Relaxed structures from a DFT study of the reaction Ge2H6(g) → Ge2H5* + H* (dissociative adsorption) at neighbouring atoms of two dimers in one row (bare Ge and bare Ge) on clean Si(001)-2×1

They can include metastable forms and reference structures, such as a clean host or a free molecule. Learned potentials proposed many of the starting structures, and made any amorphous part.

A slab (Ge4H38Si110), relaxed in r2SCAN+rVV10 with the first 64 atoms held:
152
Lattice="15.3748 0 0 0 15.3748 0 0 0 27.5" pbc="T T F"
H 1.922 0.789 6
H 5.766 0.789 6
H 9.609 0.789 6
H 13.453 0.789 6
H 1.922 3.055 6
H 5.766 3.055 6
H 9.609 3.055 6
H 13.453 3.055 6
H 1.922 4.633 6
H 5.766 4.633 6
H 9.609 4.633 6
H 13.453 4.633 6
H 1.922 6.899 6
H 5.766 6.899 6
H 9.609 6.899 6
H 13.453 6.899 6
H 1.922 8.476 6
H 5.766 8.476 6
H 9.609 8.476 6
H 13.453 8.476 6
H 1.922 10.742 6
H 5.766 10.742 6
H 9.609 10.742 6
H 13.453 10.742 6
H 1.922 12.32 6
H 5.766 12.32 6
H 9.609 12.32 6
H 13.453 12.32 6
H 1.922 14.586 6
H 5.766 14.586 6
H 9.609 14.586 6
H 13.453 14.586 6
Si 1.922 1.922 6.968
Si 5.766 1.922 6.968
Si 9.609 1.922 6.968
Si 13.453 1.922 6.968
Si 1.922 5.766 6.968
Si 5.766 5.766 6.968
Si 9.609 5.766 6.968
Si 13.453 5.766 6.968
Si 1.922 9.609 6.968
Si 5.766 9.609 6.968
Si 9.609 9.609 6.968
Si 13.453 9.609 6.968
Si 1.922 13.453 6.968
Si 5.766 13.453 6.968
Si 9.609 13.453 6.968
Si 13.453 13.453 6.968
Si 0 1.922 8.327
Si 3.844 1.922 8.327
Si 7.687 1.922 8.327
Si 11.531 1.922 8.327
Si 0 5.766 8.327
Si 3.844 5.766 8.327
Si 7.687 5.766 8.327
Si 11.531 5.766 8.327
Si 0 9.609 8.327
Si 3.844 9.609 8.327
Si 7.687 9.609 8.327
Si 11.531 9.609 8.327
Si 0 13.453 8.327
Si 3.844 13.453 8.327
Si 7.687 13.453 8.327
Si 11.531 13.453 8.327
Si 3.889 0.004 9.674
Si 7.667 -0.001 9.68
Si 15.354 0.001 9.683
Si 3.862 3.844 9.685
Si 7.629 3.844 9.685
Si 11.546 3.841 9.688
Si 15.311 3.843 9.681
Si 3.9 7.684 9.677
Si 7.683 7.692 9.695
Si 11.594 7.692 9.693
Si 15.358 7.685 9.685
Si 3.858 11.531 9.679
Si 7.635 11.529 9.681
Si 11.557 11.529 9.685
Si 15.313 11.531 9.678
Si 11.593 15.372 9.687
Si 1.941 0 10.945
Si 9.633 0.003 10.945
Si 1.891 3.847 10.939
Si 1.948 7.685 10.943
Si 1.89 11.532 10.937
Si 9.593 11.509 10.945
Si 9.581 3.853 10.952
Si 9.651 7.694 10.979
Si 5.778 0.022 11.113
Si 13.426 3.844 11.14
Si 5.74 3.852 11.139
Si 5.786 7.668 11.123
Si 13.487 7.686 11.149
Si 5.741 11.527 11.122
Si 13.433 11.526 11.144
Si 13.483 15.373 11.147
Si 9.617 13.436 12.245
Si 1.914 1.926 12.264
Si 9.605 1.92 12.278
Si 1.925 5.764 12.273
Si 9.593 5.762 12.289
Si 1.913 9.61 12.258
Si 9.606 9.63 12.32
Si 1.912 13.452 12.264
Si 5.759 1.928 12.541
Si 5.743 9.594 12.508
Si 5.721 13.474 12.492
Si 13.452 1.923 12.553
Si 5.781 5.764 12.559
Si 13.452 5.76 12.554
Si 13.483 9.611 12.56
Si 13.48 13.444 12.554
Si 3.726 9.5 13.749
Si 7.751 9.549 13.747
Si 7.746 13.476 13.705
Si 3.733 1.827 13.79
Si 11.423 1.823 13.806
Si 0.105 2.03 13.806
Si 7.774 2.061 13.812
Si 0.108 5.662 13.807
Si 7.813 5.698 13.798
Si 3.75 5.877 13.802
Si 11.425 5.862 13.805
Si 11.471 9.46 13.843
Si 0.134 9.736 13.828
Si 0.128 13.321 13.832
Si 11.432 13.549 13.78
Si 3.719 13.559 13.764
Si 8.694 0.062 14.525
Si 2.856 3.855 14.539
Si 10.52 3.85 14.531
Si 1.001 7.693 14.531
Si 0.991 15.369 14.522
Si 10.723 11.498 14.612
Si 2.991 11.525 14.68
Ge 8.427 7.654 15.045
Ge 8.301 11.527 14.968
Si 3.214 0.002 15.224
Si 8.299 3.871 15.241
Si 3.23 7.705 15.235
Si 10.911 15.365 15.245
Si 0.632 3.846 15.261
Si 10.908 7.656 15.278
Si 0.67 11.528 15.34
H 4.111 11.283 16.119
H 7.756 7.678 16.429
H 4.636 13.481 17.108
Ge 7.335 11.506 17.189
Ge 4.953 12.001 17.293
H 7.543 10.153 17.864
H 7.927 12.6 18.082
H 4.281 11.458 18.551

A slab (Ge4H38Si110), relaxed in r2SCAN+rVV10 with the first 64 atoms held:
152
Lattice="15.3748 0 0 0 15.3748 0 0 0 27.5" pbc="T T F"
H 1.922 0.789 6
H 5.766 0.789 6
H 9.609 0.789 6
H 13.453 0.789 6
H 1.922 3.055 6
H 5.766 3.055 6
H 9.609 3.055 6
H 13.453 3.055 6
H 1.922 4.633 6
H 5.766 4.633 6
H 9.609 4.633 6
H 13.453 4.633 6
H 1.922 6.899 6
H 5.766 6.899 6
H 9.609 6.899 6
H 13.453 6.899 6
H 1.922 8.476 6
H 5.766 8.476 6
H 9.609 8.476 6
H 13.453 8.476 6
H 1.922 10.742 6
H 5.766 10.742 6
H 9.609 10.742 6
H 13.453 10.742 6
H 1.922 12.32 6
H 5.766 12.32 6
H 9.609 12.32 6
H 13.453 12.32 6
H 1.922 14.586 6
H 5.766 14.586 6
H 9.609 14.586 6
H 13.453 14.586 6
Si 1.922 1.922 6.968
Si 5.766 1.922 6.968
Si 9.609 1.922 6.968
Si 13.453 1.922 6.968
Si 1.922 5.766 6.968
Si 5.766 5.766 6.968
Si 9.609 5.766 6.968
Si 13.453 5.766 6.968
Si 1.922 9.609 6.968
Si 5.766 9.609 6.968
Si 9.609 9.609 6.968
Si 13.453 9.609 6.968
Si 1.922 13.453 6.968
Si 5.766 13.453 6.968
Si 9.609 13.453 6.968
Si 13.453 13.453 6.968
Si 0 1.922 8.327
Si 3.844 1.922 8.327
Si 7.687 1.922 8.327
Si 11.531 1.922 8.327
Si 0 5.766 8.327
Si 3.844 5.766 8.327
Si 7.687 5.766 8.327
Si 11.531 5.766 8.327
Si 0 9.609 8.327
Si 3.844 9.609 8.327
Si 7.687 9.609 8.327
Si 11.531 9.609 8.327
Si 0 13.453 8.327
Si 3.844 13.453 8.327
Si 7.687 13.453 8.327
Si 11.531 13.453 8.327
Si 3.895 0.003 9.678
Si 7.675 0.004 9.685
Si 11.591 0 9.691
Si 15.348 0.001 9.69
Si 3.863 3.842 9.68
Si 7.626 3.846 9.681
Si 11.55 3.842 9.681
Si 15.323 3.84 9.671
Si 3.893 7.686 9.68
Si 7.658 7.688 9.68
Si 11.578 7.692 9.694
Si 15.35 7.69 9.686
Si 3.863 11.532 9.681
Si 7.654 11.519 9.697
Si 11.565 11.526 9.689
Si 15.321 11.534 9.675
Si 1.942 -0.001 10.944
Si 1.896 3.84 10.935
Si 9.584 3.833 10.941
Si 1.94 7.693 10.945
Si 1.895 11.535 10.938
Si 9.613 7.695 10.956
Si 9.619 11.501 10.976
Si 9.637 15.363 10.956
Si 5.786 0.016 11.12
Si 5.737 3.842 11.135
Si 13.439 3.828 11.118
Si 5.779 7.681 11.131
Si 13.472 7.711 11.147
Si 5.746 11.536 11.124
Si 13.448 11.551 11.138
Si 13.475 15.361 11.161
Si 1.92 1.924 12.268
Si 9.602 1.918 12.286
Si 1.917 5.761 12.256
Si 9.549 5.764 12.251
Si 1.918 9.615 12.265
Si 9.599 9.573 12.344
Si 9.659 13.437 12.266
Si 1.912 13.454 12.265
Si 5.762 1.925 12.548
Si 5.754 5.757 12.542
Si 13.501 5.756 12.499
Si 5.736 9.613 12.521
Si 5.75 13.47 12.509
Si 13.462 1.925 12.55
Si 13.486 9.642 12.555
Si 13.445 13.446 12.589
Si 11.468 5.775 13.711
Si 7.789 13.447 13.714
Si 3.737 1.811 13.804
Si 11.435 1.835 13.811
Si 0.112 2.023 13.809
Si 7.781 2.048 13.818
Si 0.117 5.652 13.801
Si 7.778 5.659 13.787
Si 3.729 5.86 13.788
Si 3.719 9.518 13.766
Si 7.739 9.651 13.776
Si 0.132 9.759 13.828
Si 0.12 13.322 13.827
Si 11.397 13.441 13.828
Si 3.727 13.556 13.751
Si 11.487 9.811 13.853
Si 8.706 0.044 14.531
Si 2.842 3.835 14.535
Si 10.471 3.829 14.535
Si 0.979 7.703 14.511
Si 0.998 15.359 14.528
Si 10.689 7.775 14.569
Si 2.994 11.542 14.713
Ge 8.294 7.669 14.976
Ge 8.458 11.563 15.036
Si 3.2 7.69 15.21
Si 3.227 15.354 15.235
Si 10.918 15.353 15.182
Si 0.621 3.84 15.271
Si 8.261 3.866 15.269
Si 0.661 11.541 15.348
Si 10.947 11.611 15.292
H 3.989 11.784 16.155
H 7.989 7.663 16.48
H 4.713 9.573 16.979
Ge 7.244 11.803 17.131
Ge 4.934 11.056 17.262
H 7.237 13.264 17.59
H 7.84 10.961 18.267
H 4.202 11.458 18.542

A slab (Ge4H38Si110), relaxed in r2SCAN+rVV10 with the first 64 atoms held:
152
Lattice="15.3748 0 0 0 15.3748 0 0 0 27.5" pbc="T T F"
H 1.922 0.789 6
H 5.766 0.789 6
H 9.609 0.789 6
H 13.453 0.789 6
H 1.922 3.055 6
H 5.766 3.055 6
H 9.609 3.055 6
H 13.453 3.055 6
H 1.922 4.633 6
H 5.766 4.633 6
H 9.609 4.633 6
H 13.453 4.633 6
H 1.922 6.899 6
H 5.766 6.899 6
H 9.609 6.899 6
H 13.453 6.899 6
H 1.922 8.476 6
H 5.766 8.476 6
H 9.609 8.476 6
H 13.453 8.476 6
H 1.922 10.742 6
H 5.766 10.742 6
H 9.609 10.742 6
H 13.453 10.742 6
H 1.922 12.32 6
H 5.766 12.32 6
H 9.609 12.32 6
H 13.453 12.32 6
H 1.922 14.586 6
H 5.766 14.586 6
H 9.609 14.586 6
H 13.453 14.586 6
Si 1.922 1.922 6.968
Si 5.766 1.922 6.968
Si 9.609 1.922 6.968
Si 13.453 1.922 6.968
Si 1.922 5.766 6.968
Si 5.766 5.766 6.968
Si 9.609 5.766 6.968
Si 13.453 5.766 6.968
Si 1.922 9.609 6.968
Si 5.766 9.609 6.968
Si 9.609 9.609 6.968
Si 13.453 9.609 6.968
Si 1.922 13.453 6.968
Si 5.766 13.453 6.968
Si 9.609 13.453 6.968
Si 13.453 13.453 6.968
Si 0 1.922 8.327
Si 3.844 1.922 8.327
Si 7.687 1.922 8.327
Si 11.531 1.922 8.327
Si 0 5.766 8.327
Si 3.844 5.766 8.327
Si 7.687 5.766 8.327
Si 11.531 5.766 8.327
Si 0 9.609 8.327
Si 3.844 9.609 8.327
Si 7.687 9.609 8.327
Si 11.531 9.609 8.327
Si 0 13.453 8.327
Si 3.844 13.453 8.327
Si 7.687 13.453 8.327
Si 11.531 13.453 8.327
Si 3.896 0.004 9.67
Si 7.666 0 9.678
Si 11.595 0.002 9.676
Si 15.358 0.002 9.679
Si 3.865 3.843 9.689
Si 7.634 3.843 9.692
Si 11.54 3.842 9.691
Si 15.308 3.842 9.682
Si 3.908 7.685 9.678
Si 7.68 7.694 9.699
Si 11.584 7.692 9.694
Si 15.359 7.685 9.683
Si 3.862 11.53 9.682
Si 7.635 11.529 9.684
Si 11.554 11.526 9.682
Si 15.316 11.53 9.679
Si 1.949 0.003 10.937
Si 9.638 0.018 10.928
Si 1.889 3.844 10.939
Si 1.955 7.681 10.937
Si 1.894 11.529 10.94
Si 9.594 11.513 10.947
Si 9.583 3.853 10.972
Si 9.642 7.702 10.988
Si 5.776 0.02 11.115
Si 13.484 0.009 11.13
Si 5.743 3.849 11.149
Si 13.421 3.841 11.14
Si 5.788 7.674 11.138
Si 13.483 7.673 11.136
Si 5.741 11.523 11.133
Si 13.431 11.523 11.133
Si 9.634 13.454 12.215
Si 1.914 1.922 12.267
Si 9.603 1.915 12.286
Si 1.92 5.763 12.272
Si 9.59 5.771 12.3
Si 1.922 9.604 12.262
Si 9.595 9.641 12.335
Si 1.919 13.455 12.26
Si 5.747 9.598 12.538
Si 13.465 9.597 12.535
Si 5.726 13.472 12.497
Si 13.465 13.456 12.519
Si 5.763 1.919 12.551
Si 13.435 1.92 12.55
Si 5.781 5.764 12.568
Si 13.439 5.756 12.552
Si 7.784 13.486 13.654
Si 3.732 1.821 13.797
Si 11.415 1.789 13.818
Si 0.091 2.034 13.799
Si 7.791 2.011 13.805
Si 0.097 5.651 13.801
Si 7.811 5.695 13.815
Si 3.742 5.873 13.802
Si 11.417 5.859 13.814
Si 11.475 9.434 13.836
Si 3.732 9.491 13.8
Si 7.755 9.546 13.797
Si 0.109 9.704 13.795
Si 0.103 13.346 13.792
Si 3.731 13.568 13.798
Si 11.441 13.581 13.753
Si 0.971 0.005 14.528
Si 2.845 3.849 14.534
Si 10.527 3.827 14.525
Si 0.988 7.675 14.538
Si 2.861 11.528 14.522
Si 10.755 11.507 14.514
Si 8.622 0.015 14.72
Ge 8.367 11.557 14.937
Ge 8.446 7.642 15.071
Si 8.307 3.84 15.208
Si 0.638 11.527 15.239
Si 3.195 0.008 15.253
Si 0.621 3.841 15.265
Si 10.928 7.65 15.309
Si 3.212 7.682 15.266
Si 10.954 15.342 15.308
H 7.963 15.297 16.327
H 7.777 7.675 16.458
H 5.638 14.607 16.635
Ge 7.775 12.069 17.23
Ge 7.009 14.367 17.271
H 6.571 11.263 17.718
H 8.915 11.926 18.232
H 7.156 15.142 18.579

A slab (Ge4H41Si110, net moment 1 μB), relaxed in r2SCAN+rVV10 with the first 64 atoms held:
155
Lattice="15.3748 0 0 0 15.3748 0 0 0 27.5" pbc="T T F"
H 1.922 0.789 6
H 5.766 0.789 6
H 9.609 0.789 6
H 13.453 0.789 6
H 1.922 3.055 6
H 5.766 3.055 6
H 9.609 3.055 6
H 13.453 3.055 6
H 1.922 4.633 6
H 5.766 4.633 6
H 9.609 4.633 6
H 13.453 4.633 6
H 1.922 6.899 6
H 5.766 6.899 6
H 9.609 6.899 6
H 13.453 6.899 6
H 1.922 8.476 6
H 5.766 8.476 6
H 9.609 8.476 6
H 13.453 8.476 6
H 1.922 10.742 6
H 5.766 10.742 6
H 9.609 10.742 6
H 13.453 10.742 6
H 1.922 12.32 6
H 5.766 12.32 6
H 9.609 12.32 6
H 13.453 12.32 6
H 1.922 14.586 6
H 5.766 14.586 6
H 9.609 14.586 6
H 13.453 14.586 6
Si 1.922 1.922 6.968
Si 5.766 1.922 6.968
Si 9.609 1.922 6.968
Si 13.453 1.922 6.968
Si 1.922 5.766 6.968
Si 5.766 5.766 6.968
Si 9.609 5.766 6.968
Si 13.453 5.766 6.968
Si 1.922 9.609 6.968
Si 5.766 9.609 6.968
Si 9.609 9.609 6.968
Si 13.453 9.609 6.968
Si 1.922 13.453 6.968
Si 5.766 13.453 6.968
Si 9.609 13.453 6.968
Si 13.453 13.453 6.968
Si 0 1.922 8.327
Si 3.844 1.922 8.327
Si 7.687 1.922 8.327
Si 11.531 1.922 8.327
Si 0 5.766 8.327
Si 3.844 5.766 8.327
Si 7.687 5.766 8.327
Si 11.531 5.766 8.327
Si 0 9.609 8.327
Si 3.844 9.609 8.327
Si 7.687 9.609 8.327
Si 11.531 9.609 8.327
Si 0 13.453 8.327
Si 3.844 13.453 8.327
Si 7.687 13.453 8.327
Si 11.531 13.453 8.327
Si 3.882 0.002 9.686
Si 7.672 0.003 9.682
Si 11.585 0 9.685
Si 15.353 -0.001 9.691
Si 3.858 3.843 9.69
Si 7.631 3.845 9.686
Si 11.552 3.841 9.689
Si 15.33 3.842 9.688
Si 3.882 7.687 9.687
Si 7.663 7.685 9.677
Si 11.58 7.688 9.682
Si 15.355 7.688 9.688
Si 3.872 11.532 9.671
Si 7.643 11.529 9.677
Si 11.559 11.531 9.68
Si 15.326 11.533 9.677
Si 9.623 7.69 10.943
Si 1.912 11.534 10.928
Si 9.599 11.519 10.942
Si 1.933 0.002 10.973
Si 1.901 3.846 10.97
Si 9.587 3.844 10.953
Si 1.932 7.685 10.973
Si 9.633 15.372 10.955
Si 5.785 0.024 11.116
Si 13.47 0.003 11.143
Si 5.741 3.848 11.139
Si 13.437 3.834 11.137
Si 5.782 7.665 11.12
Si 13.469 7.682 11.133
Si 5.753 11.531 11.117
Si 13.44 11.538 11.131
Si 1.921 1.924 12.298
Si 9.611 1.92 12.291
Si 1.923 5.766 12.303
Si 9.579 5.771 12.263
Si 1.92 9.633 12.258
Si 9.609 9.605 12.267
Si 1.925 13.433 12.263
Si 9.637 13.439 12.258
Si 5.761 1.93 12.549
Si 13.475 5.758 12.536
Si 5.763 9.597 12.496
Si 13.44 9.611 12.526
Si 5.753 13.472 12.492
Si 13.425 13.455 12.547
Si 13.459 1.919 12.561
Si 5.768 5.758 12.555
Si 3.748 9.486 13.736
Si 7.781 9.595 13.733
Si 7.776 13.464 13.723
Si 3.741 1.836 13.805
Si 11.434 1.808 13.826
Si 0.105 2.035 13.821
Si 7.779 2.047 13.819
Si 0.107 5.652 13.824
Si 7.805 5.679 13.789
Si 11.432 5.792 13.751
Si 3.747 5.862 13.81
Si 0.096 9.632 13.765
Si 11.411 9.607 13.778
Si 0.094 13.432 13.765
Si 11.394 13.511 13.811
Si 3.746 13.576 13.751
Si 1.012 0.037 14.541
Si 8.715 0.055 14.539
Si 10.497 3.81 14.548
Si 2.871 3.85 14.554
Si 1.008 7.652 14.55
Si 3.163 11.527 14.669
Ge 8.363 7.66 15.012
Si 10.806 7.686 15.001
Si 0.782 11.533 14.992
Ge 8.379 11.535 15.004
Si 10.842 11.545 14.997
Si 3.239 7.706 15.237
Si 3.236 15.373 15.237
Si 0.644 3.842 15.272
Si 8.281 3.866 15.25
Si 10.926 15.353 15.252
H 4.103 11.331 16.197
H 7.82 7.687 16.448
H 11.378 7.666 16.378
H 0.376 11.53 16.425
H 11.34 11.525 16.404
Ge 7.367 11.482 17.204
H 4.687 13.49 17.215
Ge 5.003 12.007 17.38
H 7.551 10.117 17.865
H 7.981 12.544 18.124
H 4.326 11.459 18.635

A slab (Ge4H38Si110, net moment 2 μB), relaxed in r2SCAN+rVV10 with the first 64 atoms held:
152
Lattice="15.3748 0 0 0 15.3748 0 0 0 27.5" pbc="T T F"
H 1.922 0.789 6
H 5.766 0.789 6
H 9.609 0.789 6
H 13.453 0.789 6
H 1.922 3.055 6
H 5.766 3.055 6
H 9.609 3.055 6
H 13.453 3.055 6
H 1.922 4.633 6
H 5.766 4.633 6
H 9.609 4.633 6
H 13.453 4.633 6
H 1.922 6.899 6
H 5.766 6.899 6
H 9.609 6.899 6
H 13.453 6.899 6
H 1.922 8.476 6
H 5.766 8.476 6
H 9.609 8.476 6
H 13.453 8.476 6
H 1.922 10.742 6
H 5.766 10.742 6
H 9.609 10.742 6
H 13.453 10.742 6
H 1.922 12.32 6
H 5.766 12.32 6
H 9.609 12.32 6
H 13.453 12.32 6
H 1.922 14.586 6
H 5.766 14.586 6
H 9.609 14.586 6
H 13.453 14.586 6
Si 1.922 1.922 6.968
Si 5.766 1.922 6.968
Si 9.609 1.922 6.968
Si 13.453 1.922 6.968
Si 1.922 5.766 6.968
Si 5.766 5.766 6.968
Si 9.609 5.766 6.968
Si 13.453 5.766 6.968
Si 1.922 9.609 6.968
Si 5.766 9.609 6.968
Si 9.609 9.609 6.968
Si 13.453 9.609 6.968
Si 1.922 13.453 6.968
Si 5.766 13.453 6.968
Si 9.609 13.453 6.968
Si 13.453 13.453 6.968
Si 0 1.922 8.327
Si 3.844 1.922 8.327
Si 7.687 1.922 8.327
Si 11.531 1.922 8.327
Si 0 5.766 8.327
Si 3.844 5.766 8.327
Si 7.687 5.766 8.327
Si 11.531 5.766 8.327
Si 0 9.609 8.327
Si 3.844 9.609 8.327
Si 7.687 9.609 8.327
Si 11.531 9.609 8.327
Si 0 13.453 8.327
Si 3.844 13.453 8.327
Si 7.687 13.453 8.327
Si 11.531 13.453 8.327
Si 3.894 0.003 9.677
Si 7.675 0.001 9.686
Si 15.351 0 9.689
Si 3.863 3.843 9.683
Si 7.632 3.845 9.686
Si 11.547 3.842 9.687
Si 15.317 3.842 9.678
Si 3.896 7.685 9.678
Si 7.668 7.685 9.681
Si 11.586 7.689 9.689
Si 15.353 7.686 9.685
Si 3.86 11.532 9.681
Si 7.641 11.53 9.684
Si 11.558 11.531 9.685
Si 15.315 11.533 9.678
Si 11.59 15.372 9.692
Si 1.895 3.845 10.937
Si 1.943 7.688 10.943
Si 1.892 11.535 10.938
Si 1.943 15.373 10.945
Si 9.585 3.846 10.956
Si 9.628 7.688 10.951
Si 9.599 11.52 10.95
Si 9.636 15.366 10.962
Si 5.785 0.017 11.119
Si 5.74 3.846 11.138
Si 13.432 3.836 11.133
Si 5.784 7.673 11.123
Si 13.477 7.696 11.147
Si 5.746 11.533 11.123
Si 13.437 11.539 11.142
Si 13.478 15.366 11.158
Si 1.918 1.926 12.263
Si 9.608 1.92 12.285
Si 1.925 5.764 12.267
Si 9.579 5.771 12.276
Si 1.912 9.612 12.259
Si 9.61 9.604 12.274
Si 9.643 13.434 12.278
Si 1.918 13.453 12.268
Si 5.764 1.926 12.545
Si 13.477 5.758 12.533
Si 5.748 9.601 12.508
Si 5.74 13.471 12.508
Si 13.457 1.924 12.555
Si 5.77 5.76 12.55
Si 13.479 9.624 12.553
Si 13.463 13.443 12.579
Si 3.727 9.506 13.745
Si 7.773 9.596 13.73
Si 7.769 13.464 13.729
Si 3.737 1.825 13.793
Si 11.431 1.818 13.818
Si 0.112 2.028 13.805
Si 7.781 2.047 13.818
Si 0.118 5.66 13.807
Si 7.799 5.674 13.795
Si 11.445 5.798 13.767
Si 3.744 5.876 13.799
Si 11.433 9.616 13.775
Si 0.13 9.744 13.828
Si 0.128 13.319 13.83
Si 11.418 13.509 13.825
Si 3.727 13.556 13.766
Si 8.713 0.054 14.537
Si 10.495 3.818 14.545
Si 2.855 3.852 14.538
Si 0.998 7.7 14.525
Si 0.992 15.365 14.523
Si 2.996 11.526 14.694
Ge 8.348 7.66 15.011
Si 10.789 7.697 14.965
Ge 8.366 11.532 15.008
Si 10.824 11.544 14.976
Si 3.216 0 15.223
Si 3.228 7.709 15.228
Si 10.924 15.363 15.241
Si 0.633 3.843 15.266
Si 8.278 3.862 15.255
Si 0.67 11.531 15.343
H 4.051 11.266 16.127
H 7.816 7.689 16.45
H 4.581 13.478 17.085
Ge 7.28 11.475 17.176
Ge 4.907 12.002 17.289
H 7.439 10.109 17.842
H 7.854 12.537 18.12
H 4.217 11.469 18.542

A slab (Ge4H38Si110), relaxed in r2SCAN+rVV10 with the first 64 atoms held:
152
Lattice="15.3748 0 0 0 15.3748 0 0 0 27.5" pbc="T T F"
H 1.922 0.789 6
H 5.766 0.789 6
H 9.609 0.789 6
H 13.453 0.789 6
H 1.922 3.055 6
H 5.766 3.055 6
H 9.609 3.055 6
H 13.453 3.055 6
H 1.922 4.633 6
H 5.766 4.633 6
H 9.609 4.633 6
H 13.453 4.633 6
H 1.922 6.899 6
H 5.766 6.899 6
H 9.609 6.899 6
H 13.453 6.899 6
H 1.922 8.476 6
H 5.766 8.476 6
H 9.609 8.476 6
H 13.453 8.476 6
H 1.922 10.742 6
H 5.766 10.742 6
H 9.609 10.742 6
H 13.453 10.742 6
H 1.922 12.32 6
H 5.766 12.32 6
H 9.609 12.32 6
H 13.453 12.32 6
H 1.922 14.586 6
H 5.766 14.586 6
H 9.609 14.586 6
H 13.453 14.586 6
Si 1.922 1.922 6.968
Si 5.766 1.922 6.968
Si 9.609 1.922 6.968
Si 13.453 1.922 6.968
Si 1.922 5.766 6.968
Si 5.766 5.766 6.968
Si 9.609 5.766 6.968
Si 13.453 5.766 6.968
Si 1.922 9.609 6.968
Si 5.766 9.609 6.968
Si 9.609 9.609 6.968
Si 13.453 9.609 6.968
Si 1.922 13.453 6.968
Si 5.766 13.453 6.968
Si 9.609 13.453 6.968
Si 13.453 13.453 6.968
Si 0 1.922 8.327
Si 3.844 1.922 8.327
Si 7.687 1.922 8.327
Si 11.531 1.922 8.327
Si 0 5.766 8.327
Si 3.844 5.766 8.327
Si 7.687 5.766 8.327
Si 11.531 5.766 8.327
Si 0 9.609 8.327
Si 3.844 9.609 8.327
Si 7.687 9.609 8.327
Si 11.531 9.609 8.327
Si 0 13.453 8.327
Si 3.844 13.453 8.327
Si 7.687 13.453 8.327
Si 11.531 13.453 8.327
Si 3.893 0.003 9.676
Si 7.673 0.002 9.683
Si 15.35 0 9.689
Si 3.862 3.843 9.682
Si 7.63 3.845 9.684
Si 11.549 3.842 9.686
Si 15.317 3.842 9.678
Si 3.895 7.685 9.678
Si 7.669 7.687 9.682
Si 11.586 7.69 9.691
Si 15.352 7.687 9.686
Si 3.86 11.532 9.681
Si 7.643 11.528 9.686
Si 11.559 11.53 9.686
Si 15.315 11.533 9.679
Si 11.591 15.372 9.692
Si 1.942 0 10.945
Si 1.895 3.846 10.938
Si 1.943 7.687 10.943
Si 1.892 11.535 10.938
Si 9.585 3.843 10.951
Si 9.629 7.691 10.955
Si 9.601 11.515 10.955
Si 9.635 15.368 10.956
Si 5.783 0.018 11.116
Si 5.739 3.846 11.136
Si 13.433 3.835 11.133
Si 5.783 7.672 11.122
Si 13.478 7.696 11.149
Si 5.745 11.532 11.122
Si 13.437 11.539 11.144
Si 13.478 15.366 11.159
Si 1.921 1.927 12.264
Si 9.608 1.919 12.283
Si 1.926 5.764 12.268
Si 9.575 5.768 12.269
Si 1.913 9.611 12.258
Si 9.609 9.602 12.292
Si 9.64 13.437 12.269
Si 1.918 13.454 12.267
Si 5.763 1.926 12.542
Si 5.768 5.76 12.548
Si 13.479 5.757 12.533
Si 5.745 9.6 12.507
Si 5.738 13.472 12.503
Si 13.457 1.924 12.557
Si 13.484 9.624 12.559
Si 13.463 13.443 12.58
Si 3.726 9.504 13.745
Si 7.763 9.595 13.736
Si 7.766 13.466 13.721
Si 3.739 1.827 13.795
Si 11.429 1.818 13.819
Si 0.114 2.03 13.805
Si 7.779 2.047 13.814
Si 0.119 5.66 13.81
Si 7.797 5.671 13.789
Si 11.442 5.79 13.758
Si 3.745 5.877 13.801
Si 11.444 9.618 13.795
Si 0.135 9.745 13.831
Si 0.13 13.319 13.831
Si 11.411 13.515 13.816
Si 3.728 13.559 13.764
Si 8.71 0.054 14.536
Si 10.488 3.817 14.545
Si 2.859 3.853 14.541
Si 1.002 7.7 14.527
Si 0.996 15.366 14.52
Si 3.003 11.527 14.691
Ge 8.341 7.656 15.008
Si 10.785 7.688 14.953
Ge 8.356 11.536 15.002
Si 10.815 11.553 14.966
Si 3.219 0 15.226
Si 3.231 7.709 15.233
Si 10.92 15.363 15.243
Si 0.636 3.843 15.267
Si 8.268 3.861 15.255
Si 0.68 11.533 15.343
H 4.059 11.268 16.125
H 7.818 7.677 16.45
H 4.574 13.479 17.092
Ge 7.281 11.488 17.176
Ge 4.906 12.004 17.292
H 7.451 10.124 17.844
H 7.858 12.555 18.112
H 4.217 11.462 18.542
